Relaxed point defects in GaAs (P63mc)

Each is one defect in a periodic cell, named by the atoms that it adds and removes. Nearby atoms may have rearranged, and its site needn't be the most stable one. Unless it was free, the lattice is the bulk crystal's, which may come from another functional.

One As vacancy (As23Ga24, charge -3), loosely relaxed in r2SCAN+rVV10:
47
Lattice="7.9572 0 -6.5645 -3.9786 6.8912 -6.5645 3.9786 6.8912 6.5645" pbc="T T T"
Ga 5.749 7.989 -9.795
As 1.958 8.026 -7.575
As 3.906 4.578 -7.401
As 5.887 7.997 -7.324
Ga 7.78 2.167 -6.538
Ga 3.916 2.297 -6.485
Ga 5.903 5.695 -6.526
Ga 1.956 5.826 -6.54
Ga 0.023 9.084 -6.535
Ga 3.833 9.115 -6.499
Ga 7.875 9.155 -6.546
Ga 5.907 12.598 -6.459
As 4.281 2.215 -4.066
Ga 7.711 2.157 -4.115
As -1.981 5.695 -4.108
As 1.971 5.751 -4.07
As 5.916 5.778 -4.064
As -0.123 9.151 -4.066
As 7.934 9.198 -4.102
As 3.939 9.273 -4.04
As 6.054 12.966 -4.044
Ga 2.147 1.198 -3.31
Ga 3.955 4.513 -3.317
Ga -0.015 4.552 -3.287
Ga 5.927 8.067 -3.27
Ga -0.03 11.462 -3.278
Ga 7.888 11.529 -3.324
Ga 4.108 11.617 -3.302
Ga 7.797 4.428 -3.223
Ga 1.923 8.072 -3.246
As 9.805 7.956 -0.92
As 1.934 1.153 -0.838
As -0.083 4.509 -0.828
As 3.928 4.523 -0.819
As 7.908 4.553 -0.757
As 1.924 7.991 -0.785
As 5.921 8.011 -0.81
As -0.06 11.465 -0.818
As 3.964 11.484 -0.824
Ga 1.915 5.644 0.006
Ga 5.906 5.696 0.033
Ga 3.934 9.168 0.007
Ga 1.95 12.624 -0.013
As 1.888 5.628 2.462
As 5.97 5.753 2.492
As 4.017 9.125 2.463
Ga 1.959 7.955 3.226

One As vacancy (As23Ga24, charge +1), loosely relaxed in r2SCAN+rVV10:
47
Lattice="7.9572 0 -6.5645 -3.9786 6.8912 -6.5645 3.9786 6.8912 6.5645" pbc="T T T"
Ga 5.785 8.085 -10.005
As 2.014 8.028 -7.493
As 5.917 8.061 -7.503
As 3.957 4.556 -7.407
Ga 5.945 5.741 -6.658
Ga 1.979 5.723 -6.601
Ga 3.954 9.141 -6.556
Ga 7.917 9.172 -6.597
Ga 5.958 12.601 -6.591
Ga 7.938 2.171 -6.171
As 5.92 5.793 -4.188
As -0.058 9.201 -4.167
As 4.062 2.277 -4.096
As -1.977 5.725 -4.086
As 1.981 5.75 -4.122
As 7.965 9.149 -4.124
As 3.944 9.247 -4.113
As 6.017 12.632 -4.148
Ga 6.194 1.187 -3.443
Ga 3.977 4.594 -3.304
Ga 1.942 8.044 -3.293
Ga 5.946 8.085 -3.278
Ga 7.975 11.441 -3.302
Ga 0.054 11.454 -3.263
Ga 3.994 11.544 -3.271
Ga 2.004 1.14 -3.225
Ga 0.038 4.563 -3.204
Ga 7.965 5.014 -3.192
As 3.95 4.597 -0.854
As 1.955 1.132 -0.752
As 7.925 4.575 -0.824
As 1.948 8.029 -0.845
As 5.946 8.032 -0.831
As 9.959 8.036 -0.759
As 0.003 11.471 -0.825
As 3.971 11.461 -0.833
As -0.012 4.475 -0.696
Ga 3.988 2.29 -0.064
Ga 1.953 5.733 -0.024
Ga 5.918 5.739 -0.016
Ga 3.949 9.159 -0.013
Ga 7.932 9.159 0.02
Ga 1.999 12.594 0.021
As 2.089 5.767 2.438
As 5.978 5.753 2.442
As 4.028 9.19 2.444
Ga 2.047 8.072 3.321

One As vacancy (As23Ga24, charge -1), loosely relaxed in r2SCAN+rVV10:
47
Lattice="7.9572 0 -6.5645 -3.9786 6.8912 -6.5645 3.9786 6.8912 6.5645" pbc="T T T"
Ga 5.659 8.164 -10.321
As 5.89 8.064 -7.626
As 3.958 4.57 -7.427
As 2.062 8.063 -7.415
Ga 5.944 5.762 -6.653
Ga 4.021 2.284 -6.553
Ga 1.983 5.741 -6.592
Ga 7.881 9.151 -6.633
Ga 4.014 9.177 -6.49
Ga 5.95 12.638 -6.52
Ga 8.162 2.069 -6.131
As 5.954 5.792 -4.173
As -0.043 9.217 -4.155
As 4.043 2.364 -4.103
As -1.976 5.723 -4.102
As 1.921 5.785 -4.112
As 7.945 9.191 -4.134
As 3.991 9.271 -4.051
As 6.038 12.937 -4.071
Ga 2.056 1.15 -3.297
Ga 6.339 1.732 -3.297
Ga 7.659 4.171 -3.268
Ga 3.946 4.688 -3.343
Ga 5.977 8.049 -3.257
Ga 9.933 7.953 -3.252
Ga 1.951 8.082 -3.269
Ga 7.911 11.524 -3.34
Ga 4.051 11.614 -3.293
Ga 0 4.524 -3.198
As 2.069 1.082 -0.851
As 3.948 4.613 -0.862
As 7.942 4.576 -0.799
As 1.96 8.007 -0.811
As 6.003 8.007 -0.807
As 4.002 11.443 -0.845
As -0.018 11.478 -0.819
As -0.013 4.431 -0.691
As 10.048 8.056 -0.74
Ga 4.033 2.3 -0.052
Ga 1.934 5.698 0.044
Ga 5.945 5.7 0.007
Ga 3.989 9.142 -0.016
Ga 2.02 12.556 0.002
As 4 9.128 2.447
As 1.824 5.582 2.513
As 5.955 5.748 2.461
Ga 3.93 4.605 3.282

One As vacancy (As23Ga24, charge -2, atomic moments summing to 0.6 μB), loosely relaxed in r2SCAN+rVV10:
47
Lattice="7.9572 0 -6.5645 -3.9786 6.8912 -6.5645 3.9786 6.8912 6.5645" pbc="T T T"
Ga 5.699 8.01 -9.895
As 2.008 8.054 -7.592
As 3.926 4.572 -7.399
As 5.892 8.029 -7.39
Ga 5.915 5.72 -6.562
Ga 1.965 5.812 -6.578
Ga 0.04 9.123 -6.575
Ga 7.89 9.166 -6.568
Ga 3.948 2.287 -6.505
Ga 3.882 9.151 -6.493
Ga 5.925 12.605 -6.471
Ga 7.839 2.131 -6.435
As 4.305 2.242 -4.072
As -1.984 5.688 -4.102
As 1.966 5.758 -4.09
As 5.936 5.802 -4.097
As -0.126 9.158 -4.094
As 7.937 9.191 -4.11
As 3.94 9.279 -4.039
As 6.056 12.972 -4.045
Ga 7.277 1.992 -3.904
Ga 2.15 1.182 -3.296
Ga -0.006 4.542 -3.26
Ga 3.977 4.559 -3.329
Ga 5.935 8.073 -3.263
Ga 7.889 11.518 -3.324
Ga 4.08 11.627 -3.297
Ga 7.758 4.368 -3.231
Ga 1.919 8.069 -3.241
As 9.854 7.969 -0.895
As 1.956 1.138 -0.814
As -0.068 4.48 -0.774
As 3.932 4.56 -0.832
As 7.922 4.571 -0.764
As 1.931 7.992 -0.784
As 5.937 8.017 -0.805
As -0.046 11.47 -0.82
As 3.972 11.476 -0.827
Ga 1.92 5.657 0.021
Ga 5.918 5.706 0.021
Ga 3.946 9.164 -0.001
Ga 1.97 12.602 -0.006
As 1.864 5.607 2.479
As 5.957 5.753 2.48
As 4.038 9.128 2.456
Ga 1.977 7.951 3.226
Ga 3.938 4.575 3.284

One Ga vacancy (As24Ga23, charge -3), loosely relaxed in r2SCAN+rVV10:
47
Lattice="7.9572 0 -6.5645 -3.9786 6.8912 -6.5645 3.9786 6.8912 6.5645" pbc="T T T"
Ga 4.013 4.627 -9.863
Ga 5.899 8.111 -9.838
As 3.977 4.565 -7.395
As 1.95 8.021 -7.391
As 5.938 8.016 -7.373
Ga 1.981 5.711 -6.576
Ga 6.045 5.671 -6.61
Ga -2.007 5.848 -6.605
Ga 7.923 9.197 -6.575
Ga 3.94 9.161 -6.548
As 7.995 2.313 -4.34
As 4.009 2.294 -4.123
As 6.02 5.74 -4.121
As -1.953 5.785 -4.119
As 2.011 5.754 -4.111
As -0.003 9.195 -4.122
As 4.002 9.201 -4.091
As 8 9.203 -4.112
As 5.993 12.674 -4.128
Ga 6.09 1.225 -3.303
Ga 8 4.497 -3.28
Ga 4.023 4.599 -3.291
Ga 6.013 8.037 -3.287
Ga 1.995 8.061 -3.282
Ga 4.019 11.518 -3.288
Ga 2.037 1.175 -3.174
Ga 0.014 4.629 -3.191
Ga 9.984 8.038 -3.188
As -0.031 4.312 -0.766
As 3.937 4.571 -0.823
As 7.938 4.576 -0.814
As 1.948 8.015 -0.826
As 5.949 8.029 -0.831
As 10.153 8.157 -0.753
As -0.024 11.504 -0.827
As 3.944 11.475 -0.829
As 1.717 1.275 -0.746
Ga 3.849 2.211 -0.05
Ga 9.902 5.839 -0.055
Ga 8.024 9.096 -0.053
Ga 1.852 5.667 -0.043
Ga 5.931 5.716 -0.009
Ga 3.944 9.165 0.015
As 1.989 5.757 2.443
As 5.991 5.777 2.456
As 4.009 9.208 2.454
Ga 3.997 4.612 3.269

One Ga vacancy (As24Ga23, charge -2, atomic moments summing to 0.6 μB), loosely relaxed in r2SCAN+rVV10:
47
Lattice="7.9572 0 -6.5645 -3.9786 6.8912 -6.5645 3.9786 6.8912 6.5645" pbc="T T T"
Ga 4.011 4.622 -9.863
Ga 5.885 8.097 -9.838
As 3.978 4.595 -7.398
As 1.941 8.047 -7.377
As 5.938 8.025 -7.374
Ga 4.059 2.273 -6.575
Ga 1.98 5.729 -6.567
Ga 6.049 5.687 -6.608
Ga -1.991 5.846 -6.603
Ga 7.939 9.191 -6.572
Ga 3.956 9.19 -6.535
As 7.979 2.303 -4.355
As 4.006 2.291 -4.103
As 2.001 5.744 -4.107
As 6.011 5.737 -4.122
As -1.96 5.78 -4.122
As -0.015 9.184 -4.121
As 3.995 9.196 -4.085
As 7.99 9.201 -4.109
As 5.991 12.671 -4.116
Ga 6.082 1.216 -3.28
Ga 7.978 4.487 -3.285
Ga 4.014 4.6 -3.291
Ga 1.984 8.045 -3.284
Ga 6.006 8.029 -3.287
Ga 4.007 11.511 -3.289
Ga 2.014 1.16 -3.182
Ga -0.001 4.626 -3.188
As 1.692 1.267 -0.756
As -0.047 4.296 -0.766
As 3.942 4.578 -0.828
As 7.956 4.605 -0.819
As 1.958 7.998 -0.83
As 5.989 8.029 -0.833
As 10.128 8.137 -0.8
As 0.002 11.488 -0.835
As 3.954 11.482 -0.837
Ga 3.842 2.238 -0.034
Ga 1.866 5.66 -0.034
Ga 5.948 5.727 0.004
Ga 9.965 5.817 -0.024
Ga 3.968 9.169 -0.005
As 1.979 5.744 2.447
As 4.016 9.217 2.43
As 5.981 5.767 2.456
Ga 3.987 4.595 3.263
Ga 2.039 8.044 3.319

One interstitial As atom (As25Ga24, charge +1), loosely relaxed in r2SCAN+rVV10:
49
Lattice="7.9572 0 -6.5645 -3.9786 6.8912 -6.5645 3.9786 6.8912 6.5645" pbc="T T T"
Ga 4.021 4.549 -9.795
Ga 1.91 7.912 -9.783
As 5.914 8.055 -7.457
As 1.987 7.949 -7.363
As 3.967 4.529 -7.347
Ga 7.6 2.392 -6.856
Ga 5.902 5.777 -6.56
Ga 7.919 9.127 -6.587
Ga 3.937 9.165 -6.583
Ga 1.98 5.668 -6.524
Ga 0.072 9.149 -6.499
Ga 5.934 12.529 -6.537
As 7.025 2.761 -4.427
As -1.973 5.678 -4.109
As 2.064 5.716 -4.088
As 5.906 5.911 -4.102
As 7.973 9.178 -4.134
As 4.062 9.26 -4.13
As 6.006 12.573 -4.09
As 3.905 2.25 -4.007
As 0.305 9.146 -4.04
Ga 0.04 4.624 -3.319
Ga -1.694 7.923 -3.302
Ga 9.906 7.989 -3.311
Ga 1.901 1.203 -3.183
Ga 4.041 4.575 -3.242
Ga 7.874 4.79 -3.244
Ga 2.234 7.979 -3.218
Ga 5.983 8.157 -3.234
Ga 0.079 11.443 -3.246
Ga 3.993 11.512 -3.234
As -0.062 4.699 -0.898
As 9.738 7.901 -0.875
As 3.975 4.548 -0.783
As 7.882 4.577 -0.806
As 1.979 7.979 -0.787
As 5.886 8.04 -0.794
As -0.031 11.429 -0.813
As 3.943 11.463 -0.784
As 1.909 1.145 -0.629
Ga 1.975 5.665 0.026
Ga 1.931 12.565 0.041
Ga 5.916 5.757 0.062
Ga 7.848 9.14 0.095
Ga 3.912 9.161 0.058
As 1.413 2.605 1.637
As 2.033 5.675 2.464
As 5.988 5.799 2.537
As 3.923 9.192 2.514

One interstitial As atom (As25Ga24, charge +3), loosely relaxed in r2SCAN+rVV10:
49
Lattice="7.9572 0 -6.5645 -3.9786 6.8912 -6.5645 3.9786 6.8912 6.5645" pbc="T T T"
As 3.938 6.871 -12.032
Ga 4.02 4.532 -9.775
As 3.977 4.558 -7.357
As 1.949 8.002 -7.367
As 5.958 8.061 -7.382
Ga 2.004 5.721 -6.565
Ga 5.908 5.776 -6.563
Ga 3.942 9.116 -6.566
Ga 7.959 9.143 -6.516
Ga -0.01 9.203 -6.526
As 3.992 2.333 -4.076
As 7.998 2.317 -4.134
As -1.991 5.789 -4.112
As 2.017 5.79 -4.13
As 5.951 5.789 -4.128
As 0.084 9.228 -4.083
As 4.037 9.17 -4.133
As 8.009 9.171 -4.079
As 6.014 12.648 -4.11
Ga 2.027 1.168 -3.265
Ga 0.118 4.579 -3.304
Ga 3.989 4.627 -3.27
Ga 7.935 4.711 -3.302
Ga 2.047 8.061 -3.259
Ga 6.023 8.063 -3.254
Ga 3.887 11.419 -3.295
Ga 5.954 1.21 -3.221
Ga -1.885 8.114 -3.242
As 7.781 4.49 -0.881
As -0.044 4.732 -0.878
As 4.071 11.393 -0.866
As 1.968 1.146 -0.787
As 3.912 4.583 -0.831
As 1.988 8.045 -0.821
As 5.978 8.006 -0.819
As 9.924 8.002 -0.788
As -0.035 11.457 -0.793
Ga -0.028 2.48 -0.094
Ga 9.735 5.599 -0.101
Ga 2.126 12.525 -0.084
Ga 5.872 5.729 0.005
Ga 1.975 5.762 0.002
Ga 3.99 9.114 0.013
Ga 7.924 9.159 0.057
As 2.011 5.734 2.46
As 5.977 5.782 2.451
As 4.018 9.193 2.464
Ga 4.008 4.625 3.294
Ga 2.046 8.029 3.283

One interstitial As atom (As25Ga24, charge -1), loosely relaxed in r2SCAN+rVV10:
49
Lattice="7.9572 0 -6.5645 -3.9786 6.8912 -6.5645 3.9786 6.8912 6.5645" pbc="T T T"
As 4.669 6.24 -10.992
Ga 2.055 7.994 -9.827
As 3.883 4.544 -7.357
As 1.935 7.982 -7.366
As 5.905 7.997 -7.391
Ga 5.889 5.703 -6.587
Ga 3.913 9.172 -6.584
Ga 7.887 9.168 -6.586
Ga 7.915 2.268 -6.471
Ga 1.888 5.692 -6.493
Ga -0.034 9.168 -6.535
Ga 5.879 12.581 -6.514
As -0.774 6.273 -4.412
As 4.052 2.323 -4.075
As 2.16 5.713 -4.051
As 6.001 5.812 -4.133
As 3.969 9.218 -4.128
As 7.952 9.156 -4.116
As 0.073 9.363 -4.107
As 5.735 12.571 -4.062
As 7.977 2.412 -4.029
Ga 2.036 1.238 -3.268
Ga 7.934 4.692 -3.274
Ga 2.003 8.05 -3.303
Ga 5.953 8.081 -3.272
Ga 0.159 4.517 -3.183
Ga 4.126 4.597 -3.245
Ga -1.894 8.125 -3.244
Ga 9.962 8.071 -3.229
Ga 7.721 11.358 -3.217
Ga 3.787 11.466 -3.229
As -0.129 11.447 -0.892
As 1.94 1.179 -0.835
As -0.058 4.554 -0.773
As 3.933 4.585 -0.809
As 7.87 4.595 -0.83
As 1.926 8.023 -0.845
As 5.905 8.035 -0.812
As 9.906 8.011 -0.768
As 3.848 11.463 -0.791
Ga 1.924 5.734 -0.002
Ga 5.893 5.736 0.032
Ga 3.9 9.169 0.01
Ga 7.903 9.154 0.045
Ga 1.816 12.646 -0.021
As 1.949 5.811 2.45
As 5.902 5.848 2.477
As 3.994 9.179 2.463
Ga 3.939 4.717 3.251

One interstitial As atom (As25Ga24, charge -3), relaxed in r2SCAN+rVV10:
49
Lattice="7.9572 0 -6.5645 -3.9786 6.8912 -6.5645 3.9786 6.8912 6.5645" pbc="T T T"
As 3.828 6.82 -11.524
Ga 3.864 4.809 -10.013
Ga 2.149 7.895 -10.011
As 3.964 4.619 -7.505
As 2.024 7.988 -7.508
As 5.95 8.027 -7.456
Ga 1.951 5.682 -6.656
Ga 5.991 5.722 -6.648
Ga 0.053 9.15 -6.64
Ga 3.951 9.205 -6.646
Ga 7.979 2.202 -6.404
Ga -2.104 5.766 -6.383
Ga 5.963 12.652 -6.299
As 4.101 2.263 -4.175
As 2.184 5.679 -4.191
As 6.054 5.841 -4.167
As 3.882 9.106 -4.167
As -0.012 9.171 -4.174
As 7.962 9.319 -4.165
As 8.05 2.694 -3.974
As -1.646 5.615 -3.959
As 5.435 12.364 -3.885
Ga -2.045 7.999 -3.392
Ga 2.112 1.104 -3.293
Ga 4.161 4.569 -3.331
Ga 1.955 7.949 -3.34
Ga 5.972 8.137 -3.339
Ga 0.324 4.543 -3.227
Ga 8.076 4.925 -3.232
Ga 3.575 11.238 -3.116
As 3.995 4.588 -0.868
As 1.965 8.001 -0.867
As 5.946 8.04 -0.859
As 9.925 8.053 -0.855
As -0.068 11.46 -0.85
As 2.03 1.129 -0.848
As 0.054 4.516 -0.795
As 7.991 4.674 -0.805
As 3.832 11.43 -0.721
Ga -0.03 9.167 -0.056
Ga 7.95 9.225 -0.078
Ga 1.979 5.728 0.01
Ga 5.967 5.721 0.003
Ga 3.953 9.145 0.025
As 2.057 5.976 2.441
As 5.838 5.705 2.455
As 4.112 9.19 2.469
Ga 3.882 4.585 3.272
Ga 2.034 8.257 3.293

One interstitial As atom (As25Ga24, charge +2, atomic moments summing to 0.6 μB), relaxed in r2SCAN+rVV10:
49
Lattice="7.9572 0 -6.5645 -3.9786 6.8912 -6.5645 3.9786 6.8912 6.5645" pbc="T T T"
As 3.928 6.841 -12.055
Ga 4.032 4.542 -9.779
As 3.977 4.525 -7.352
As 1.971 8.003 -7.378
As 5.931 8.036 -7.388
Ga 5.852 12.449 -6.667
Ga 7.93 2.475 -6.571
Ga 2.009 5.719 -6.571
Ga 3.942 9.149 -6.561
Ga -0.017 9.151 -6.551
Ga 5.899 5.757 -6.55
Ga 7.953 9.08 -6.545
As 3.985 2.324 -4.056
As 7.988 2.444 -4.079
As -1.983 5.792 -4.116
As 2.034 5.795 -4.13
As 5.961 5.807 -4.111
As 0.063 9.193 -4.122
As 4.03 9.204 -4.123
As 8.011 9.177 -4.094
As 6.026 12.663 -4.085
Ga 1.995 1.175 -3.262
Ga 0.111 4.614 -3.298
Ga 4.005 4.629 -3.264
Ga 7.953 4.733 -3.261
Ga -1.939 8.133 -3.261
Ga 2.046 8.071 -3.27
Ga 6.016 8.078 -3.258
Ga 3.909 11.464 -3.301
Ga 5.996 1.243 -3.238
As -0.044 4.716 -0.866
As -0.028 11.34 -0.887
As 4.051 11.425 -0.865
As 1.935 1.125 -0.788
As 7.808 4.539 -0.839
As 3.926 4.556 -0.82
As 1.999 8.012 -0.829
As 5.965 8.01 -0.817
As 9.944 7.992 -0.774
Ga 2.034 12.479 -0.105
Ga 1.981 5.739 0.016
Ga 5.877 5.732 0.016
Ga 3.977 9.142 -0.003
Ga 7.928 9.128 0.073
As 2.015 5.777 2.469
As 5.964 5.787 2.453
As 4.014 9.233 2.451
Ga 3.996 4.587 3.233
Ga 2.064 8.061 3.292

One interstitial As atom (As25Ga24, charge -2, atomic moments summing to 0.6 μB), loosely relaxed in r2SCAN+rVV10:
49
Lattice="7.9572 0 -6.5645 -3.9786 6.8912 -6.5645 3.9786 6.8912 6.5645" pbc="T T T"
As 3.86 6.837 -11.54
Ga 3.9 4.783 -9.974
Ga 2.123 7.905 -9.979
As 3.968 4.623 -7.481
As 2.028 7.999 -7.487
As 5.959 8.038 -7.443
Ga 1.949 5.693 -6.649
Ga 5.981 5.734 -6.629
Ga 0.057 9.168 -6.634
Ga 3.961 9.197 -6.623
Ga 7.992 2.223 -6.473
Ga -2.069 5.777 -6.433
Ga 5.971 12.67 -6.36
As 4.092 2.279 -4.169
As 2.122 5.679 -4.181
As 6.018 5.84 -4.154
As 3.899 9.097 -4.155
As 0.018 9.188 -4.169
As 7.965 9.305 -4.154
As 8.047 2.616 -4.024
As -1.688 5.648 -3.988
As 5.489 12.381 -3.922
Ga -1.99 8.029 -3.365
Ga 2.112 1.119 -3.299
Ga 4.113 4.582 -3.326
Ga 1.964 7.95 -3.32
Ga 5.982 8.132 -3.315
Ga 0.261 4.509 -3.231
Ga 8.01 4.862 -3.217
Ga 3.611 11.256 -3.145
As 2.046 1.145 -0.859
As 3.991 4.597 -0.864
As 1.967 8.004 -0.853
As 9.93 8.058 -0.864
As 0.033 4.538 -0.804
As 7.985 4.657 -0.794
As 5.955 8.046 -0.845
As -0.051 11.472 -0.846
As 3.852 11.432 -0.744
Ga 7.958 9.223 -0.065
Ga 1.976 5.722 0.006
Ga 5.962 5.732 0.007
Ga 3.955 9.148 0.024
Ga -0.022 9.178 -0.043
As 2.015 5.902 2.447
As 5.851 5.722 2.457
As 4.088 9.16 2.467
Ga 3.894 4.596 3.276
Ga 2.018 8.194 3.28

One interstitial Ga atom (As24Ga25, charge +3), relaxed in r2SCAN+rVV10:
49
Lattice="7.9572 0 -6.5645 -3.9786 6.8912 -6.5645 3.9786 6.8912 6.5645" pbc="T T T"
Ga 1.952 8.031 -9.794
Ga 6.114 8.107 -9.6
As 3.959 4.548 -7.364
As 1.932 8.031 -7.367
As 5.895 8.024 -7.243
Ga 7.754 2.462 -6.75
Ga 5.903 5.701 -6.526
Ga 2.025 5.753 -6.546
Ga -0.049 9.17 -6.541
Ga 3.89 9.203 -6.54
Ga 7.926 9.15 -6.521
Ga 5.971 12.628 -6.549
Ga -3.02 7.443 -5.312
As 3.983 2.302 -4.097
As 7.909 2.363 -4.051
As -1.962 5.676 -4.051
As 6 5.731 -4.093
As 2.103 5.812 -4.119
As 0.03 9.195 -4.097
As 4.01 9.215 -4.108
As 7.955 9.193 -4.096
As 6.037 12.665 -4.108
Ga 0.225 4.589 -3.31
Ga 4.029 4.584 -3.259
Ga 8.058 4.774 -3.253
Ga 5.982 8.041 -3.273
Ga 2.04 8.091 -3.26
Ga 0.037 11.49 -3.299
Ga 4.047 11.501 -3.318
Ga 7.944 11.447 -3.222
As 1.945 1.142 -0.905
As -0.008 4.734 -0.873
As -0.059 11.415 -0.858
As 4.095 11.432 -0.867
As 3.951 4.554 -0.827
As 7.961 4.59 -0.824
As 5.917 7.988 -0.829
As 9.848 8.021 -0.847
As 1.949 8.053 -0.83
Ga 2.035 12.386 -0.196
Ga 5.941 5.697 -0.019
Ga 2.023 5.772 -0.01
Ga 3.946 9.146 -0.022
Ga 7.864 9.147 0.019
As 6.01 5.704 2.434
As 2.076 5.797 2.427
As 3.96 9.222 2.429
Ga 5.948 8.015 3.1
Ga 1.988 8.078 3.277

One interstitial Ga atom (As24Ga25, charge +1), relaxed in r2SCAN+rVV10:
49
Lattice="7.9572 0 -6.5645 -3.9786 6.8912 -6.5645 3.9786 6.8912 6.5645" pbc="T T T"
Ga 3.975 6.901 -11.967
Ga 4.032 4.583 -9.823
As 3.993 4.589 -7.383
As 1.978 8.023 -7.389
As 5.961 8.055 -7.395
Ga 2.008 5.734 -6.568
Ga 5.951 5.769 -6.567
Ga 0.012 9.199 -6.554
Ga 3.957 9.154 -6.563
Ga 7.959 9.163 -6.552
Ga 3.969 2.294 -6.544
As 4.021 2.34 -4.102
As 8.012 2.387 -4.11
As -1.901 5.749 -4.099
As 2.049 5.778 -4.122
As 6 5.801 -4.122
As 0.083 9.226 -4.107
As 4.027 9.192 -4.119
As 8.009 9.199 -4.106
As 5.956 12.627 -4.087
Ga 2.054 1.172 -3.278
Ga 5.996 1.199 -3.263
Ga 0.112 4.603 -3.285
Ga 4.034 4.636 -3.28
Ga 7.978 4.692 -3.277
Ga -1.893 8.096 -3.273
Ga 2.054 8.058 -3.267
Ga 6.024 8.079 -3.262
Ga 3.958 11.458 -3.269
As 0.002 4.691 -0.851
As 2.007 1.156 -0.821
As 7.863 4.545 -0.848
As 3.963 4.599 -0.83
As 1.999 8.042 -0.818
As 5.977 8.028 -0.813
As 9.938 8.043 -0.82
As 4.043 11.424 -0.834
As -0.011 11.462 -0.823
Ga 0.002 2.425 -0.063
Ga 9.829 5.669 -0.052
Ga 2.081 12.564 -0.051
Ga 5.929 5.735 0.02
Ga 2 5.753 0.017
Ga 3.988 9.15 0.024
As 2.032 5.77 2.467
As 5.995 5.766 2.467
As 4.043 9.207 2.47
Ga 4.016 4.621 3.29
Ga 2.05 8.066 3.282

One As vacancy (As47Ga48, charge +3), relaxed in r2SCAN+rVV10:
95
Lattice="0 0 13.129 11.9358 6.8912 0 0 13.7823 0" pbc="T T T"
As 4.016 2.344 2.418
As 5.98 5.749 2.447
As 2.047 5.758 2.414
As 0.008 9.19 2.444
As 3.98 9.198 2.433
As 7.93 9.237 2.409
As 1.967 12.593 2.41
As 5.971 12.633 2.443
As 9.897 12.632 2.417
As 7.962 16.069 2.432
As 9.972 19.469 2.416
Ga 4.008 4.615 3.336
Ga 5.938 8.036 3.289
Ga 1.994 8.076 3.299
Ga 0.005 11.456 3.341
Ga 3.996 11.473 3.295
Ga 7.931 11.5 3.342
Ga 5.993 14.912 3.299
Ga 9.947 14.952 3.292
Ga 7.933 18.348 3.294
Ga 0.007 5.067 3.423
Ga 9.525 7.795 3.426
Ga 2.398 14.701 3.423
As 1.991 8.048 5.734
As 5.956 8.037 5.728
As 3.987 11.476 5.731
As 5.976 14.931 5.734
As 9.946 14.933 5.729
As 7.954 18.366 5.731
As 0.003 4.624 5.774
As 3.99 4.6 5.756
As 9.914 8.019 5.778
As 0.003 11.475 5.76
As 7.951 11.489 5.76
As 2.02 14.915 5.776
Ga 0.001 2.294 6.51
Ga 2.029 5.771 6.579
Ga 5.988 5.751 6.565
Ga 0.001 9.174 6.569
Ga 3.981 9.187 6.564
Ga 7.915 9.203 6.581
Ga 2.003 12.59 6.581
Ga 5.96 12.64 6.566
Ga 9.918 12.658 6.584
Ga 4.025 16.1 6.584
Ga 7.964 16.076 6.566
Ga 9.945 19.477 6.582
As 0.001 2.299 8.972
As 5.979 5.745 9.006
As 2.007 5.756 9.017
As 0.005 9.184 9.009
As 3.985 9.186 9.009
As 7.94 9.193 9.018
As 1.998 12.617 9.019
As 5.966 12.636 9.007
As 9.935 12.648 9.023
As 4.003 16.088 9.023
As 7.964 16.082 9.008
As 9.948 19.507 9.021
Ga 3.988 4.604 9.827
Ga 5.953 8.03 9.834
Ga 9.925 8.03 9.782
Ga 1.989 8.05 9.831
Ga 0 11.473 9.827
Ga 3.989 11.474 9.83
Ga 7.944 11.49 9.826
Ga 11.934 11.508 9.782
Ga 2.006 14.922 9.779
Ga 5.981 14.924 9.831
Ga 9.945 14.946 9.834
Ga 7.946 18.368 9.833
As 3.999 4.602 12.283
As 7.942 4.585 12.285
As 1.989 8.049 12.284
As 5.951 8.033 12.287
As 9.887 8.002 12.276
As 3.987 11.478 12.284
As 7.94 11.494 12.282
As 11.933 11.546 12.276
As 2.043 14.902 12.274
As 5.977 14.919 12.283
As 9.947 14.944 12.287
As 11.932 18.355 12.283
Ga 11.932 9.185 12.591
Ga 2.03 5.761 13.081
Ga 5.981 5.751 13.125
Ga 0.005 9.177 13.121
Ga 3.98 9.189 13.112
Ga 7.923 9.208 13.08
Ga 1.989 12.594 13.079
Ga 5.96 12.637 13.121
Ga 9.912 12.656 13.084
Ga 4.02 16.1 13.085
Ga 7.958 16.077 13.108
Ga 9.945 19.479 13.085
